Relaxed surfaces of Ti3Cu2O7 (P-1)

Miller indices refer to the conventional cell with roughly a = 8.7 Å, b = 3.8 Å, c = 9.3 Å, alpha = 90.0°, beta = 102.9°, gamma = 88.5°. A slab's termination, or an adsorbate's site, needn't be the most stable one. Unless it was free, the lattice is the bulk crystal's, which may come from another functional.

A (110) slab with CO added as an adsorbate (1 C, 12 Cu, 43 O and 18 Ti atoms), relaxed in r2SCAN+U with the first 22 atoms held:
74
Lattice="9.2485 0 0 2.0434 9.2484 0 0 0 25.9561" pbc="T T F"
O 7.779 0.21 6.8
O 7.203 8.605 7.209
O 8.903 2.878 7.411
Cu 8.16 4.538 7.433
O 10.774 6.947 7.592
O 4.354 7.905 7.561
Ti 9.231 7.946 7.566
O 7.911 6.315 7.895
Ti 6.095 7.183 7.936
O 5.07 5.577 7.995
O 6.111 2.068 8.091
Cu 5.662 3.851 8.104
Ti 8.102 1.447 8.176
Cu 1.133 3.714 8.164
Ti 3.155 6.35 8.309
O 3.288 1.182 8.486
Ti 5.014 0.696 8.597
O 0.483 0.625 8.686
O 2.552 4.678 8.792
Ti 4.068 9.145 9.016
O 8.999 8.866 9.137
O 6.135 8.067 9.517
Cu 8.323 5.549 9.578
O 3.329 7.307 9.835
O 7.876 1.817 10.172
Cu 2.873 3.74 10.304
O 5.178 0.927 10.577
O 2.317 0.116 10.968
Ti 7.238 0.106 11.012
O 8.727 4.605 11.074
O 10.76 8.513 11.404
O 6.108 3.613 11.458
Ti 6.253 8.464 11.471
Ti 8.105 2.991 11.654
Cu 5.635 5.344 11.737
Cu 10.268 5.346 11.713
O 8.033 7.958 11.714
O 3.262 2.732 11.769
Ti 3.183 7.703 11.79
O 0.525 2.18 12.047
Ti 5.044 2.226 11.99
O 5.18 7.083 11.998
O 2.57 6.076 12.338
Ti 2.002 1.34 12.448
O 6.93 1.335 12.49
O 4.071 0.511 12.886
Cu 8.466 6.945 13.175
O 3.402 8.873 13.279
O 7.969 3.415 13.612
Cu 3.041 5.081 13.782
O 5.16 2.631 13.937
O 2.295 1.837 14.307
Ti 7.212 1.58 14.442
O 8.832 6.042 14.701
O 8.746 0.839 14.763
Ti 4.214 0.761 14.862
O 5.952 0.278 14.991
Ti 8.161 4.385 15.131
Cu 5.614 6.858 15.336
Ti 3.149 9.203 15.261
O 6.229 5.14 15.438
O 5.16 8.635 15.366
Ti 5.19 3.54 15.509
O 3.367 4.39 15.514
Ti 2.043 2.725 15.891
O 6.926 2.815 15.892
O 9.76 3.752 15.882
Cu 2.955 6.145 15.901
O 2.272 7.799 15.948
Cu 9.537 7.302 16.005
O 4.071 2.109 16.243
O 1.443 1.214 16.637
C 8.732 7.94 17.475
O 8.202 8.369 18.381

A (110) slab with CO added as an adsorbate (1 C, 12 Cu, 43 O and 18 Ti atoms), relaxed in r2SCAN+U with the first 22 atoms held:
74
Lattice="9.2485 0 0 2.0434 9.2484 0 0 0 25.9561" pbc="T T F"
O 7.779 0.21 6.8
O 7.203 8.605 7.209
O 8.903 2.878 7.411
Cu 8.16 4.538 7.433
O 10.774 6.947 7.592
O 4.354 7.905 7.561
Ti 9.231 7.946 7.566
O 7.911 6.315 7.895
Ti 6.095 7.183 7.936
O 5.07 5.577 7.995
O 6.111 2.068 8.091
Cu 5.662 3.851 8.104
Ti 8.102 1.447 8.176
Cu 1.133 3.714 8.164
Ti 3.155 6.35 8.309
O 3.288 1.182 8.486
Ti 5.014 0.696 8.597
O 0.483 0.625 8.686
O 2.552 4.678 8.792
Ti 4.068 9.145 9.016
O 8.999 8.866 9.137
O 6.135 8.067 9.517
Cu 8.346 5.54 9.583
O 3.326 7.294 9.844
O 7.879 1.821 10.176
Cu 2.876 3.749 10.302
O 5.182 0.934 10.571
O 2.321 0.12 10.959
Ti 7.241 0.108 11.012
O 8.766 4.604 11.09
O 10.763 8.512 11.404
O 6.129 3.62 11.465
Ti 6.248 8.469 11.463
O 3.27 2.732 11.75
Ti 8.115 2.993 11.659
Cu 5.66 5.355 11.725
O 8.028 7.963 11.696
Cu 10.29 5.356 11.779
Ti 3.182 7.698 11.795
O 0.532 2.175 12.04
Ti 5.052 2.234 11.984
O 5.178 7.084 11.993
Ti 2.02 1.355 12.432
O 6.925 1.324 12.495
O 2.559 6.124 12.469
O 4.07 0.522 12.872
Cu 8.414 6.932 13.149
O 3.421 8.888 13.265
O 7.985 3.347 13.632
O 5.122 2.653 13.923
Cu 2.929 5.297 14.053
O 2.288 1.837 14.307
Ti 7.221 1.533 14.454
O 8.751 5.959 14.639
O 8.729 0.734 14.809
Ti 4.219 0.767 14.844
O 5.934 0.27 14.961
Ti 8.141 4.3 15.167
Cu 10.291 6.783 15.169
Ti 3.183 9.172 15.221
Cu 5.717 6.855 15.33
O 5.203 8.614 15.339
Ti 5.14 3.553 15.492
O 6.24 5.117 15.458
O 3.357 4.448 15.638
O 2.562 7.576 15.803
Ti 2.054 2.704 15.905
O 6.898 2.784 15.882
O 9.747 3.706 15.914
O 4.064 2.106 16.239
O 1.47 1.169 16.623
Cu 3.579 6.169 16.695
C 4.376 6.302 18.277
O 4.941 6.43 19.255

A (110) slab with H2O added as an adsorbate (12 Cu, 2 H, 43 O and 18 Ti atoms), relaxed in r2SCAN+U with the first 22 atoms held:
75
Lattice="9.2485 0 0 2.0434 9.2484 0 0 0 25.9561" pbc="T T F"
O 7.779 0.21 6.8
O 7.203 8.605 7.209
O 8.903 2.878 7.411
Cu 8.16 4.538 7.433
O 10.774 6.947 7.592
O 4.354 7.905 7.561
Ti 9.231 7.946 7.566
O 7.911 6.315 7.895
Ti 6.095 7.183 7.936
O 5.07 5.577 7.995
O 6.111 2.068 8.091
Cu 5.662 3.851 8.104
Ti 8.102 1.447 8.176
Cu 1.133 3.714 8.164
Ti 3.155 6.35 8.309
O 3.288 1.182 8.486
Ti 5.014 0.696 8.597
O 0.483 0.625 8.686
O 2.552 4.678 8.792
Ti 4.068 9.145 9.016
O 8.999 8.866 9.137
O 6.135 8.067 9.517
Cu 8.339 5.54 9.574
O 3.364 7.291 9.843
O 7.884 1.822 10.171
Cu 2.871 3.741 10.31
O 5.169 0.937 10.572
O 2.327 0.127 10.999
Ti 7.271 0.09 10.959
O 8.766 4.571 11.052
O 10.854 8.577 11.283
O 6.124 3.619 11.486
Ti 6.283 8.461 11.472
O 8.045 7.924 11.629
Ti 8.105 2.999 11.689
Cu 10.289 5.338 11.702
O 3.258 2.729 11.779
Cu 5.667 5.36 11.767
Ti 3.201 7.738 11.814
Ti 5.041 2.233 11.995
O 5.178 7.098 12.026
O 0.514 2.132 12.12
O 6.925 1.305 12.447
O 2.538 6.131 12.377
Ti 2.017 1.335 12.486
O 4.146 0.506 12.919
Cu 8.526 6.883 13.093
O 3.415 8.912 13.363
O 8 3.412 13.606
O 9.926 8.346 13.824
O 5.099 2.653 13.94
Cu 2.898 5.238 13.913
Ti 7.437 0.681 14.179
O 2.36 1.836 14.383
O 8.89 5.949 14.669
Ti 4.313 0.875 14.883
Ti 8.178 4.356 15.081
O 6.229 5.159 15.123
O 8.947 1.117 15.227
Cu 5.697 6.894 15.19
O 5.972 0.368 15.256
Cu 10.336 6.962 15.3
Ti 5.174 3.649 15.428
O 5.302 8.672 15.398
Ti 3.424 9.228 15.399
H 9.105 2.034 15.561
O 3.385 4.437 15.564
O 9.764 3.568 15.873
Ti 2.177 2.755 15.958
Cu 3.247 6.206 16.082
O 2.539 7.869 16.162
O 4.165 2.193 16.28
O 6.88 3.168 16.321
O 1.713 1.23 16.782
H 7.012 2.323 16.763

A (110) slab with H2O added as an adsorbate (12 Cu, 2 H, 43 O and 18 Ti atoms), relaxed in r2SCAN+U with the first 22 atoms held:
75
Lattice="9.2485 0 0 2.0434 9.2484 0 0 0 25.9561" pbc="T T F"
O 7.779 0.21 6.8
O 7.203 8.605 7.209
O 8.903 2.878 7.411
Cu 8.16 4.538 7.433
O 10.774 6.947 7.592
O 4.354 7.905 7.561
Ti 9.231 7.946 7.566
O 7.911 6.315 7.895
Ti 6.095 7.183 7.936
O 5.07 5.577 7.995
O 6.111 2.068 8.091
Cu 5.662 3.851 8.104
Ti 8.102 1.447 8.176
Cu 1.133 3.714 8.164
Ti 3.155 6.35 8.309
O 3.288 1.182 8.486
Ti 5.014 0.696 8.597
O 0.483 0.625 8.686
O 2.552 4.678 8.792
Ti 4.068 9.145 9.016
O 8.999 8.866 9.137
O 6.135 8.067 9.517
Cu 8.321 5.544 9.58
O 3.33 7.308 9.834
O 7.884 1.815 10.173
Cu 2.87 3.741 10.309
O 5.174 0.932 10.572
O 2.316 0.122 10.976
Ti 7.24 0.097 11.009
O 8.729 4.592 11.074
O 10.765 8.516 11.407
O 6.111 3.605 11.463
Ti 6.24 8.466 11.465
Ti 8.114 2.975 11.657
Cu 5.641 5.339 11.728
Cu 10.267 5.342 11.709
O 8.026 7.958 11.685
O 3.261 2.735 11.782
Ti 3.188 7.71 11.79
Ti 5.043 2.22 11.986
O 5.179 7.075 11.99
O 0.531 2.178 12.084
O 2.557 6.09 12.344
Ti 2.015 1.343 12.491
O 6.931 1.32 12.485
O 4.07 0.502 12.885
Cu 8.418 6.944 13.147
O 3.419 8.865 13.287
O 7.943 3.387 13.614
Cu 2.972 5.098 13.806
O 5.154 2.599 13.937
Ti 7.215 1.528 14.439
O 2.317 1.8 14.368
O 8.729 6.003 14.663
O 8.755 0.795 14.763
Ti 4.224 0.731 14.867
O 5.958 0.237 14.956
Ti 8.089 4.342 15.134
Cu 10.155 6.96 15.276
Ti 3.185 9.227 15.269
Cu 5.622 6.823 15.365
O 5.184 8.605 15.386
Ti 5.178 3.482 15.508
O 3.368 4.323 15.482
O 6.215 5.097 15.478
O 6.935 2.77 15.89
O 9.717 3.723 15.887
Ti 1.995 2.77 15.969
Cu 3.127 6.102 15.962
O 2.402 7.771 16.019
O 4.164 2.048 16.292
O 1.422 1.19 16.662
H 3.315 2.591 18.03
O 2.553 3.199 18.06
H 1.888 2.748 18.596

A (110) slab (12 Cu, 42 O and 18 Ti atoms), relaxed in r2SCAN+U with the first 22 atoms held:
72
Lattice="9.2485 0 0 2.0434 9.2484 0 0 0 25.9561" pbc="T T F"
O 7.779 0.21 6.8
O 7.203 8.605 7.209
O 8.903 2.878 7.411
Cu 8.16 4.538 7.433
O 10.774 6.947 7.592
O 4.354 7.905 7.561
Ti 9.231 7.946 7.566
O 7.911 6.315 7.895
Ti 6.095 7.183 7.936
O 5.07 5.577 7.995
O 6.111 2.068 8.091
Cu 5.662 3.851 8.104
Ti 8.102 1.447 8.176
Cu 1.133 3.714 8.164
Ti 3.155 6.35 8.309
O 3.288 1.182 8.486
Ti 5.014 0.696 8.597
O 0.483 0.625 8.686
O 2.552 4.678 8.792
Ti 4.068 9.145 9.016
O 8.999 8.866 9.137
O 6.135 8.067 9.517
Cu 8.328 5.546 9.579
O 3.329 7.303 9.839
O 7.88 1.819 10.172
Cu 2.874 3.743 10.307
O 5.177 0.933 10.574
O 2.319 0.117 10.968
Ti 7.245 0.104 11.008
O 8.737 4.602 11.077
O 10.767 8.515 11.405
O 6.115 3.611 11.465
Ti 6.25 8.466 11.465
Ti 8.109 2.988 11.656
Cu 5.647 5.345 11.73
Cu 10.273 5.346 11.729
O 8.032 7.959 11.687
O 3.265 2.732 11.77
Ti 3.187 7.704 11.8
Ti 5.046 2.225 11.991
O 5.181 7.08 11.994
O 0.529 2.177 12.052
Ti 2.008 1.339 12.448
O 2.56 6.091 12.38
O 6.934 1.325 12.489
O 4.075 0.509 12.883
Cu 8.421 6.95 13.152
O 3.417 8.873 13.285
O 7.967 3.39 13.617
O 5.161 2.623 13.94
Cu 2.968 5.147 13.879
O 2.298 1.827 14.319
Ti 7.23 1.547 14.44
O 8.744 6.016 14.667
O 8.77 0.819 14.769
Ti 4.24 0.748 14.859
O 5.966 0.261 14.97
Ti 8.141 4.342 15.147
Cu 10.162 6.981 15.294
Ti 3.195 9.245 15.282
Cu 5.632 6.841 15.354
O 5.184 8.624 15.366
Ti 5.202 3.508 15.521
O 6.225 5.114 15.462
O 3.385 4.376 15.561
Ti 2.065 2.747 15.889
O 6.944 2.788 15.894
O 9.772 3.747 15.863
Cu 3.137 6.153 16.026
O 2.394 7.813 16.046
O 4.094 2.087 16.248
O 1.474 1.235 16.656
